Relaxed structures: AuSn4 with Ni on 2 of 4 Au sites and Sb on 5 of 16 Sn sites

The cell and atoms relaxed within their starting symmetry. The learned potential PET-MAD chose the sites of any additives.

The crystal (Au2Ni2Sb5Sn11), relaxed in r2SCAN:
20
Lattice="6.8303 0.3143 -0.4573 3.6605 8.4704 -0.3764 2.5699 -1.0698 8.7093" pbc="T T T"
Ni 8.301 4.413 -0.418
Au 6.699 0.281 -0.141
Sn 2.349 1.495 0.073
Sb 3.964 4.454 0.552
Sb 8.15 6.838 0.731
Sn 5.253 6.981 1.676
Sn 7.587 4.056 2.213
Sb 6.509 1.279 2.51
Sn 3.634 1.613 2.81
Sn 9.247 6.69 3.484
Ni 11.42 8.031 3.711
Au 9.747 3.967 4.029
Sn 5.431 5.137 4.254
Sb 3.384 -0.26 5.083
Sn 7.702 2.112 5.192
Sn 4.758 2.271 6.213
Sn 10.766 7.774 6.357
Sb 9.626 4.998 6.642
Sn 6.74 5.281 6.995
Sn 8.737 1.93 7.985
